Relaxed structures from a DFT study of HCl adsorbed on bare TaC(100)

They can include metastable forms and reference structures, such as a clean host or a free molecule. Learned potentials proposed many of the starting structures, and made any amorphous part.

A slab (C52ClHTa52), relaxed in rev-vdW-DF2 with the first 52 atoms held:
106
Lattice="11.3795 0 0 0 11.3795 0 0 0 24.0528" pbc="T T F"
C 0 0 5.011
Ta 2.189 0.438 5.011
C 4.377 0.875 5.011
Ta 6.565 1.313 5.011
C 8.753 1.751 5.011
Ta 10.942 2.189 5.011
C 1.751 2.626 5.011
Ta 3.939 3.064 5.011
C 6.128 3.502 5.011
Ta 8.316 3.939 5.011
C 10.504 4.377 5.011
Ta 1.313 4.815 5.011
C 3.502 5.253 5.011
Ta 5.69 5.69 5.011
C 7.878 6.128 5.011
Ta 10.066 6.565 5.011
C 0.875 7.002 5.011
Ta 3.064 7.44 5.011
C 5.253 7.878 5.011
Ta 7.44 8.316 5.011
C 9.629 8.753 5.011
Ta 0.438 9.191 5.011
C 2.626 9.629 5.011
Ta 4.815 10.066 5.011
C 7.002 10.504 5.011
Ta 9.191 10.942 5.011
Ta 0 0 7.243
C 2.189 0.438 7.243
Ta 4.377 0.875 7.243
C 6.565 1.313 7.243
Ta 8.753 1.751 7.243
C 10.942 2.189 7.243
Ta 1.751 2.626 7.243
C 3.939 3.064 7.243
Ta 6.128 3.502 7.243
C 8.316 3.939 7.243
Ta 10.504 4.377 7.243
C 1.313 4.815 7.243
Ta 3.502 5.253 7.243
C 5.69 5.69 7.243
Ta 7.878 6.128 7.243
C 10.066 6.565 7.243
Ta 0.875 7.002 7.243
C 3.064 7.44 7.243
Ta 5.253 7.878 7.243
C 7.44 8.316 7.243
Ta 9.629 8.753 7.243
C 0.438 9.191 7.243
Ta 2.626 9.629 7.243
C 4.815 10.066 7.243
Ta 7.002 10.504 7.243
C 9.191 10.942 7.243
Ta 2.191 0.442 9.418
Ta 6.563 1.317 9.411
Ta 10.944 2.183 9.408
Ta 3.938 3.064 9.409
Ta 8.316 3.938 9.415
Ta 1.317 4.812 9.411
Ta 5.684 5.687 9.408
Ta 10.059 6.598 9.424
Ta 3.061 7.439 9.404
Ta 7.48 8.325 9.425
Ta 0.398 9.181 9.425
Ta 4.82 10.071 9.414
Ta 9.199 10.909 9.45
C 4.376 0.876 9.49
C 8.757 1.745 9.486
C 1.75 2.627 9.492
C 6.127 3.503 9.492
C 10.503 4.383 9.489
C 3.501 5.254 9.492
C 7.874 6.126 9.491
C 0.877 7 9.492
C 5.258 7.88 9.491
C 9.628 8.753 9.506
C 2.621 9.627 9.489
C 7.002 10.507 9.493
C 0.005 11.377 9.491
Ta 8.741 1.827 11.547
Ta 0.071 0.015 11.555
Ta 4.363 0.883 11.565
Ta 1.754 2.642 11.565
Ta 6.114 3.504 11.565
Ta 10.51 4.388 11.557
Ta 3.504 5.253 11.564
Ta 7.858 6.107 11.565
Ta 0.9 6.993 11.564
Ta 5.247 7.87 11.559
Ta 2.641 9.622 11.559
Ta 6.937 10.501 11.556
C 6.566 1.321 11.733
C 10.944 2.189 11.731
C 3.94 3.065 11.74
C 1.313 4.812 11.739
C 5.686 5.693 11.736
C 10.07 6.551 11.721
C 3.061 7.439 11.735
C 7.423 8.314 11.702
Ta 9.645 8.661 11.739
C 0.451 9.192 11.702
C 4.811 10.066 11.748
C 2.194 0.437 11.753
C 8.315 3.949 11.756
C 9.18 10.977 11.808
H 9.253 10.857 12.921
Cl 9.628 8.761 14.183

A slab (C52ClHTa52), relaxed in vdW-DF2 with the first 52 atoms held:
106
Lattice="11.6168 0 0 0 11.6168 0 0 0 24.5544" pbc="T T F"
C 0 0 5.115
Ta 2.235 0.447 5.115
C 4.468 0.893 5.115
Ta 6.702 1.34 5.115
C 8.936 1.787 5.115
Ta 11.17 2.235 5.115
C 1.787 2.68 5.115
Ta 4.021 3.128 5.115
C 6.255 3.575 5.115
Ta 8.49 4.021 5.115
C 10.723 4.468 5.115
Ta 1.34 4.915 5.115
C 3.575 5.362 5.115
Ta 5.808 5.808 5.115
C 8.043 6.255 5.115
Ta 10.276 6.702 5.115
C 0.893 7.148 5.115
Ta 3.128 7.596 5.115
C 5.362 8.043 5.115
Ta 7.596 8.49 5.115
C 9.83 8.936 5.115
Ta 0.447 9.383 5.115
C 2.68 9.83 5.115
Ta 4.915 10.276 5.115
C 7.148 10.723 5.115
Ta 9.383 11.17 5.115
Ta 0 0 7.394
C 2.235 0.447 7.394
Ta 4.468 0.893 7.394
C 6.702 1.34 7.394
Ta 8.936 1.787 7.394
C 11.17 2.235 7.394
Ta 1.787 2.68 7.394
C 4.021 3.128 7.394
Ta 6.255 3.575 7.394
C 8.49 4.021 7.394
Ta 10.723 4.468 7.394
C 1.34 4.915 7.394
Ta 3.575 5.362 7.394
C 5.808 5.808 7.394
Ta 8.043 6.255 7.394
C 10.276 6.702 7.394
Ta 0.893 7.148 7.394
C 3.128 7.596 7.394
Ta 5.362 8.043 7.394
C 7.596 8.49 7.394
Ta 9.83 8.936 7.394
C 0.447 9.383 7.394
Ta 2.68 9.83 7.394
C 4.915 10.276 7.394
Ta 7.148 10.723 7.394
C 9.383 11.17 7.394
Ta 2.234 0.447 9.597
Ta 6.702 1.34 9.597
Ta 11.17 2.234 9.597
Ta 4.021 3.128 9.596
Ta 8.489 4.021 9.597
Ta 1.341 4.915 9.596
Ta 5.808 5.808 9.596
Ta 10.276 6.702 9.597
Ta 3.128 7.595 9.596
Ta 7.596 8.49 9.597
Ta 0.446 9.383 9.597
Ta 4.915 10.276 9.597
Ta 9.383 11.17 9.604
C 0.001 0 9.715
C 4.468 0.894 9.716
C 8.936 1.788 9.714
C 1.787 2.681 9.716
C 6.255 3.574 9.716
C 10.724 4.468 9.716
C 3.574 5.362 9.716
C 8.042 6.255 9.716
C 0.894 7.149 9.716
C 5.362 8.042 9.716
C 9.83 8.935 9.715
C 2.681 9.829 9.716
C 7.148 10.723 9.715
Ta 0.008 0.001 11.814
Ta 4.466 0.895 11.816
Ta 8.935 1.795 11.814
Ta 1.788 2.683 11.816
Ta 6.253 3.575 11.816
Ta 10.725 4.47 11.816
Ta 3.574 5.362 11.816
Ta 8.041 6.253 11.816
Ta 0.896 7.149 11.816
Ta 5.361 8.04 11.816
Ta 9.831 8.928 11.814
Ta 2.683 9.828 11.816
Ta 7.141 10.722 11.814
C 2.233 0.446 11.984
C 6.701 1.341 11.98
C 11.171 2.235 11.98
C 4.021 3.128 11.984
C 8.489 4.021 11.984
C 1.34 4.915 11.984
C 5.809 5.809 11.984
C 10.276 6.702 11.984
C 3.127 7.596 11.984
C 7.595 8.489 11.981
C 0.447 9.382 11.981
C 4.915 10.277 11.984
C 9.383 11.17 12.003
H 9.375 11.183 14.233
Cl 9.367 11.194 15.543

A slab (C52ClHTa52), relaxed in rev-vdW-DF2 with the first 52 atoms held:
106
Lattice="11.3795 0 0 0 11.3795 0 0 0 24.0528" pbc="T T F"
C 0 0 5.011
Ta 2.189 0.438 5.011
C 4.377 0.875 5.011
Ta 6.565 1.313 5.011
C 8.753 1.751 5.011
Ta 10.942 2.189 5.011
C 1.751 2.626 5.011
Ta 3.939 3.064 5.011
C 6.128 3.502 5.011
Ta 8.316 3.939 5.011
C 10.504 4.377 5.011
Ta 1.313 4.815 5.011
C 3.502 5.253 5.011
Ta 5.69 5.69 5.011
C 7.878 6.128 5.011
Ta 10.066 6.565 5.011
C 0.875 7.002 5.011
Ta 3.064 7.44 5.011
C 5.253 7.878 5.011
Ta 7.44 8.316 5.011
C 9.629 8.753 5.011
Ta 0.438 9.191 5.011
C 2.626 9.629 5.011
Ta 4.815 10.066 5.011
C 7.002 10.504 5.011
Ta 9.191 10.942 5.011
Ta 0 0 7.243
C 2.189 0.438 7.243
Ta 4.377 0.875 7.243
C 6.565 1.313 7.243
Ta 8.753 1.751 7.243
C 10.942 2.189 7.243
Ta 1.751 2.626 7.243
C 3.939 3.064 7.243
Ta 6.128 3.502 7.243
C 8.316 3.939 7.243
Ta 10.504 4.377 7.243
C 1.313 4.815 7.243
Ta 3.502 5.253 7.243
C 5.69 5.69 7.243
Ta 7.878 6.128 7.243
C 10.066 6.565 7.243
Ta 0.875 7.002 7.243
C 3.064 7.44 7.243
Ta 5.253 7.878 7.243
C 7.44 8.316 7.243
Ta 9.629 8.753 7.243
C 0.438 9.191 7.243
Ta 2.626 9.629 7.243
C 4.815 10.066 7.243
Ta 7.002 10.504 7.243
C 9.191 10.942 7.243
Ta 2.19 0.444 9.413
Ta 6.564 1.31 9.408
Ta 10.944 2.184 9.407
Ta 3.937 3.071 9.408
Ta 8.317 3.94 9.408
Ta 1.313 4.809 9.413
Ta 5.676 5.737 9.428
Ta 10.05 6.609 9.422
Ta 3.104 7.449 9.425
Ta 7.434 8.315 9.442
Ta 0.406 9.183 9.421
Ta 4.828 10.017 9.425
Ta 9.203 10.899 9.425
C 4.379 0.867 9.494
C 8.754 1.743 9.494
C 1.751 2.626 9.495
C 6.127 3.509 9.494
C 10.502 4.385 9.494
C 3.5 5.255 9.499
C 7.875 6.126 9.503
C 0.881 7.002 9.494
C 5.26 7.88 9.465
C 9.621 8.752 9.506
C 2.621 9.63 9.497
C 7.004 10.505 9.503
C 0.002 11.377 9.496
Ta 0.003 0.005 11.567
Ta 4.377 0.877 11.56
Ta 8.753 1.755 11.56
Ta 1.752 2.626 11.566
Ta 6.126 3.499 11.56
Ta 10.506 4.375 11.56
Ta 3.5 5.248 11.572
Ta 7.875 6.118 11.576
Ta 0.88 6.997 11.561
Ta 2.626 9.634 11.567
Ta 7.001 10.513 11.576
C 2.191 0.437 11.737
C 6.567 1.314 11.733
C 10.941 2.188 11.735
C 3.939 3.064 11.738
C 8.315 3.938 11.733
C 1.31 4.814 11.736
C 5.69 5.68 11.729
C 10.069 6.552 11.705
C 3.053 7.439 11.724
Ta 5.248 7.879 11.738
C 7.439 8.315 11.701
C 0.452 9.194 11.7
C 4.813 10.078 11.727
C 9.191 10.954 11.707
Ta 9.63 8.751 11.786
H 5.252 7.877 13.559
Cl 9.648 8.756 14.182

A slab (C52ClHTa52), relaxed in vdW-DF2 with the first 52 atoms held:
106
Lattice="11.6168 0 0 0 11.6168 0 0 0 24.5544" pbc="T T F"
C 0 0 5.115
Ta 2.235 0.447 5.115
C 4.468 0.893 5.115
Ta 6.702 1.34 5.115
C 8.936 1.787 5.115
Ta 11.17 2.235 5.115
C 1.787 2.68 5.115
Ta 4.021 3.128 5.115
C 6.255 3.575 5.115
Ta 8.49 4.021 5.115
C 10.723 4.468 5.115
Ta 1.34 4.915 5.115
C 3.575 5.362 5.115
Ta 5.808 5.808 5.115
C 8.043 6.255 5.115
Ta 10.276 6.702 5.115
C 0.893 7.148 5.115
Ta 3.128 7.596 5.115
C 5.362 8.043 5.115
Ta 7.596 8.49 5.115
C 9.83 8.936 5.115
Ta 0.447 9.383 5.115
C 2.68 9.83 5.115
Ta 4.915 10.276 5.115
C 7.148 10.723 5.115
Ta 9.383 11.17 5.115
Ta 0 0 7.394
C 2.235 0.447 7.394
Ta 4.468 0.893 7.394
C 6.702 1.34 7.394
Ta 8.936 1.787 7.394
C 11.17 2.235 7.394
Ta 1.787 2.68 7.394
C 4.021 3.128 7.394
Ta 6.255 3.575 7.394
C 8.49 4.021 7.394
Ta 10.723 4.468 7.394
C 1.34 4.915 7.394
Ta 3.575 5.362 7.394
C 5.808 5.808 7.394
Ta 8.043 6.255 7.394
C 10.276 6.702 7.394
Ta 0.893 7.148 7.394
C 3.128 7.596 7.394
Ta 5.362 8.043 7.394
C 7.596 8.49 7.394
Ta 9.83 8.936 7.394
C 0.447 9.383 7.394
Ta 2.68 9.83 7.394
C 4.915 10.276 7.394
Ta 7.148 10.723 7.394
C 9.383 11.17 7.394
Ta 2.236 0.459 9.598
Ta 6.699 1.339 9.59
Ta 11.173 2.228 9.589
Ta 4.018 3.136 9.59
Ta 8.493 4.02 9.59
Ta 1.338 4.903 9.598
Ta 5.787 5.88 9.62
Ta 10.255 6.771 9.613
Ta 3.185 7.609 9.614
Ta 7.585 8.488 9.643
Ta 0.401 9.371 9.612
Ta 4.933 10.201 9.614
Ta 9.403 11.104 9.619
C 4.471 0.885 9.712
C 8.935 1.778 9.712
C 1.788 2.681 9.715
C 6.255 3.583 9.712
C 10.72 4.478 9.712
C 3.572 5.365 9.72
C 8.038 6.251 9.724
C 0.901 7.146 9.711
C 5.373 8.045 9.669
C 9.819 8.934 9.72
C 2.675 9.832 9.715
C 7.15 10.727 9.724
C 0.003 11.614 9.716
Ta 0.003 0.01 11.814
Ta 4.466 0.898 11.804
Ta 8.935 1.794 11.804
Ta 1.788 2.681 11.815
Ta 6.254 3.567 11.803
Ta 10.725 4.465 11.804
Ta 3.575 5.354 11.82
Ta 8.04 6.237 11.822
Ta 0.901 7.139 11.804
Ta 2.677 9.839 11.81
Ta 7.145 10.74 11.822
C 10.279 6.692 11.949
C 7.592 8.488 11.939
C 0.458 9.385 11.942
C 9.383 11.18 11.949
C 2.237 0.446 11.979
C 6.703 1.341 11.976
C 11.169 2.234 11.979
C 4.021 3.128 11.982
C 8.488 4.02 11.976
C 1.337 4.916 11.979
C 5.808 5.801 11.973
C 3.12 7.595 11.966
Ta 5.356 8.044 12.045
C 4.913 10.285 11.973
Ta 9.834 8.932 12.076
H 5.361 8.044 13.861
Cl 9.842 8.936 14.509
